Relaxed structures: P4/mmm FePd(100) on Pnma Pd3B(001)

4 cells of FePd(100) on 1 of Pd3B(001), with [010] along [100]; the film is strained by +2.2% and +1.4% in the plane and −2.0% along its normal. The learned potential PET-MAD placed the film on the substrate, for up to three pairs of terminations. DFT then relaxed up to 6 Å on each side of the interface, with the rest of the substrate held and the rest of the film rigid, and the same atoms of each slab alone.

The interface (10 B, 20 Fe and 50 Pd atoms), relaxed in r2SCAN+rVV10:
80
Lattice="5.4737 0 0 0 7.6083 0 0 0 38.4" pbc="T T F"
Pd 2.971 1.903 7.226
Pd 4.433 4.304 7.228
Pd 4.435 7.111 7.231
B 0.408 5.708 7.302
Pd 1.747 4.311 7.859
Pd 1.749 7.102 7.857
Pd 0.22 1.903 8.023
B 3.281 5.708 8.429
B 2.069 1.9 9.046
Pd 5.231 5.704 9.538
Pd 3.689 0.547 9.647
Pd 3.69 3.254 9.646
Pd 0.966 0.536 10.355
Pd 0.965 3.266 10.355
Pd 2.51 5.704 10.42
B 4.867 1.902 10.88
B 0.604 5.707 11.519
Pd 2.945 1.902 11.96
Pd 4.489 4.346 12.045
Pd 4.489 7.066 12.045
Pd 1.773 7.056 12.712
Pd 0.19 1.94 12.833
Pd 1.794 4.328 12.822
B 3.356 5.718 13.303
B 2.127 2.14 13.883
Pd 5.293 5.717 14.317
Pd 3.658 0.681 14.451
Pd 3.648 3.364 14.78
Pd 0.95 0.564 15.044
Pd 0.863 3.283 15.207
Pd 2.627 5.853 15.305
B 4.845 1.878 15.741
B 0.738 6.32 16.111
Pd 4.63 7.606 16.977
Pd 4.883 5.009 17.052
Pd 2.162 1.442 17.265
Pd 2.29 3.946 17.325
Pd 4.855 2.506 17.776
Pd 1.861 6.473 17.923
B 3.95 6.316 18.539
Fe 0.646 0.726 19.262
Fe 3.478 0.679 19.303
Fe 0.668 4.451 19.29
Fe 3.543 4.472 19.363
Pd 2.119 2.575 20.416
Pd 4.854 2.573 20.548
Pd 4.858 6.409 20.533
Pd 2.117 6.386 20.567
Fe 0.754 0.689 21.887
Fe 3.503 0.685 21.896
Fe 0.759 4.481 21.889
Fe 3.492 4.486 21.909
Pd 2.13 2.584 23.16
Pd 4.866 2.587 23.207
Pd 2.133 6.394 23.21
Pd 4.872 6.392 23.208
Fe 0.76 0.685 24.531
Fe 3.497 0.685 24.531
Fe 0.76 4.489 24.531
Fe 3.497 4.489 24.531
Pd 2.128 2.587 25.854
Pd 4.865 2.587 25.854
Pd 2.128 6.392 25.854
Pd 4.865 6.392 25.854
Fe 0.76 0.685 27.177
Fe 3.497 0.685 27.177
Fe 0.76 4.489 27.177
Fe 3.497 4.489 27.177
Pd 2.128 2.587 28.501
Pd 4.865 2.587 28.501
Pd 2.128 6.392 28.501
Pd 4.865 6.392 28.501
Fe 0.76 0.685 29.824
Fe 3.497 0.685 29.824
Fe 0.76 4.489 29.824
Fe 3.497 4.489 29.824
Pd 2.128 2.587 31.147
Pd 4.865 2.587 31.147
Pd 2.128 6.392 31.147
Pd 4.865 6.392 31.147

The strained slab of P4/mmm FePd(100) alone (20 Fe and 20 Pd atoms), relaxed in r2SCAN+rVV10:
40
Lattice="5.4737 0 0 0 7.6083 0 0 0 25.6" pbc="T T F"
Fe 0.704 0.728 7.024
Fe 3.444 0.728 7.023
Fe 0.708 4.532 7.024
Fe 3.441 4.532 7.024
Pd 2.074 2.629 8.049
Pd 4.811 2.633 8.049
Pd 2.074 6.436 8.049
Pd 4.811 6.432 8.05
Fe 0.704 0.728 9.458
Fe 3.444 0.728 9.455
Fe 0.706 4.532 9.457
Fe 3.44 4.532 9.458
Pd 2.074 2.63 10.781
Pd 4.81 2.631 10.781
Pd 2.074 6.436 10.781
Pd 4.81 6.434 10.781
Fe 0.705 0.728 12.138
Fe 3.442 0.728 12.138
Fe 0.705 4.533 12.138
Fe 3.442 4.533 12.138
Pd 2.074 2.631 13.462
Pd 4.81 2.631 13.462
Pd 2.074 6.435 13.462
Pd 4.81 6.435 13.462
Fe 0.705 0.728 14.785
Fe 3.442 0.728 14.785
Fe 0.705 4.533 14.785
Fe 3.442 4.533 14.785
Pd 2.074 2.631 16.108
Pd 4.81 2.631 16.108
Pd 2.074 6.435 16.108
Pd 4.81 6.435 16.108
Fe 0.705 0.728 17.431
Fe 3.442 0.728 17.431
Fe 0.705 4.533 17.431
Fe 3.442 4.533 17.431
Pd 2.074 2.631 18.755
Pd 4.81 2.631 18.755
Pd 2.074 6.435 18.755
Pd 4.81 6.435 18.755

The interface (10 B, 20 Fe and 50 Pd atoms), relaxed in r2SCAN+rVV10:
80
Lattice="5.4737 0 0 0 7.6083 0 0 0 38.4" pbc="T T F"
Pd 2.971 1.903 7.114
Pd 4.433 4.304 7.117
Pd 4.435 7.111 7.12
B 0.408 5.708 7.191
Pd 1.747 4.311 7.748
Pd 1.749 7.102 7.745
Pd 0.22 1.903 7.911
B 3.281 5.708 8.317
B 2.069 1.9 8.934
Pd 5.231 5.704 9.427
Pd 3.689 0.547 9.536
Pd 3.69 3.254 9.534
Pd 0.966 0.536 10.243
Pd 0.965 3.266 10.243
Pd 2.51 5.704 10.309
B 4.867 1.902 10.768
B 0.604 5.707 11.407
Pd 2.945 1.902 11.848
Pd 4.489 4.346 11.933
Pd 4.489 7.066 11.933
Pd 1.754 4.333 12.634
Pd 1.754 7.079 12.633
Pd 0.19 1.902 12.729
B 3.34 5.705 13.082
B 2.125 1.9 13.806
Pd 5.264 5.705 14.269
Pd 3.686 0.56 14.464
Pd 3.682 3.243 14.465
Pd 0.942 0.55 15.017
Pd 0.939 3.252 15.015
Pd 2.581 5.707 15.016
B 4.833 1.901 15.746
B 0.677 5.704 16.151
Pd 4.648 4.348 16.935
Pd 4.646 7.06 16.933
Pd 3.235 1.899 17.122
Pd 1.906 4.34 17.254
Pd 1.903 7.067 17.257
Pd 0.502 1.9 17.501
B 3.385 5.704 18.01
Pd 3.452 3.909 19.379
Pd 3.452 7.504 19.378
Pd 0.644 0.016 19.481
Pd 0.645 3.786 19.48
Fe 2.072 1.901 20.672
Fe 4.749 1.902 20.702
Fe 2.024 5.706 20.772
Fe 4.794 5.706 20.812
Pd 0.67 0.037 22.113
Pd 3.403 0.032 22.07
Pd 0.67 3.767 22.113
Pd 3.403 3.772 22.071
Fe 2.04 5.706 23.408
Fe 4.77 5.706 23.415
Fe 2.045 1.902 23.454
Fe 4.764 1.902 23.45
Pd 0.668 0 24.755
Pd 3.405 0 24.755
Pd 0.668 3.804 24.755
Pd 3.405 3.804 24.755
Fe 2.036 1.902 26.078
Fe 4.773 1.902 26.078
Fe 2.036 5.706 26.078
Fe 4.773 5.706 26.078
Pd 0.668 0 27.402
Pd 3.405 0 27.402
Pd 0.668 3.804 27.402
Pd 3.405 3.804 27.402
Fe 2.036 1.902 28.725
Fe 4.773 1.902 28.725
Fe 2.036 5.706 28.725
Fe 4.773 5.706 28.725
Pd 0.668 0 30.048
Pd 3.405 0 30.048
Pd 0.668 3.804 30.048
Pd 3.405 3.804 30.048
Fe 2.036 1.902 31.372
Fe 4.773 1.902 31.372
Fe 2.036 5.706 31.372
Fe 4.773 5.706 31.372

The strained slab of P4/mmm FePd(100) alone (20 Fe and 20 Pd atoms), relaxed in r2SCAN+rVV10:
40
Lattice="5.4737 0 0 0 7.6083 0 0 0 25.6" pbc="T T F"
Pd 0.632 0.008 6.854
Pd 3.369 0.008 6.854
Pd 0.632 3.812 6.854
Pd 3.369 3.812 6.854
Fe 2 1.91 8.181
Fe 4.737 1.91 8.181
Fe 2 5.714 8.181
Fe 4.737 5.714 8.181
Pd 0.632 0.008 9.484
Pd 3.369 0.008 9.484
Pd 0.632 3.812 9.484
Pd 3.369 3.812 9.484
Fe 2 1.91 10.825
Fe 4.737 1.91 10.825
Fe 2 5.714 10.825
Fe 4.737 5.714 10.825
Pd 0.632 0.008 12.138
Pd 3.369 0.008 12.138
Pd 0.632 3.812 12.138
Pd 3.369 3.812 12.138
Fe 2 1.91 13.462
Fe 4.737 1.91 13.462
Fe 2 5.714 13.462
Fe 4.737 5.714 13.462
Pd 0.632 0.008 14.785
Pd 3.369 0.008 14.785
Pd 0.632 3.812 14.785
Pd 3.369 3.812 14.785
Fe 2 1.91 16.108
Fe 4.737 1.91 16.108
Fe 2 5.714 16.108
Fe 4.737 5.714 16.108
Pd 0.632 0.008 17.431
Pd 3.369 0.008 17.431
Pd 0.632 3.812 17.431
Pd 3.369 3.812 17.431
Fe 2 1.91 18.755
Fe 4.737 1.91 18.755
Fe 2 5.714 18.755
Fe 4.737 5.714 18.755
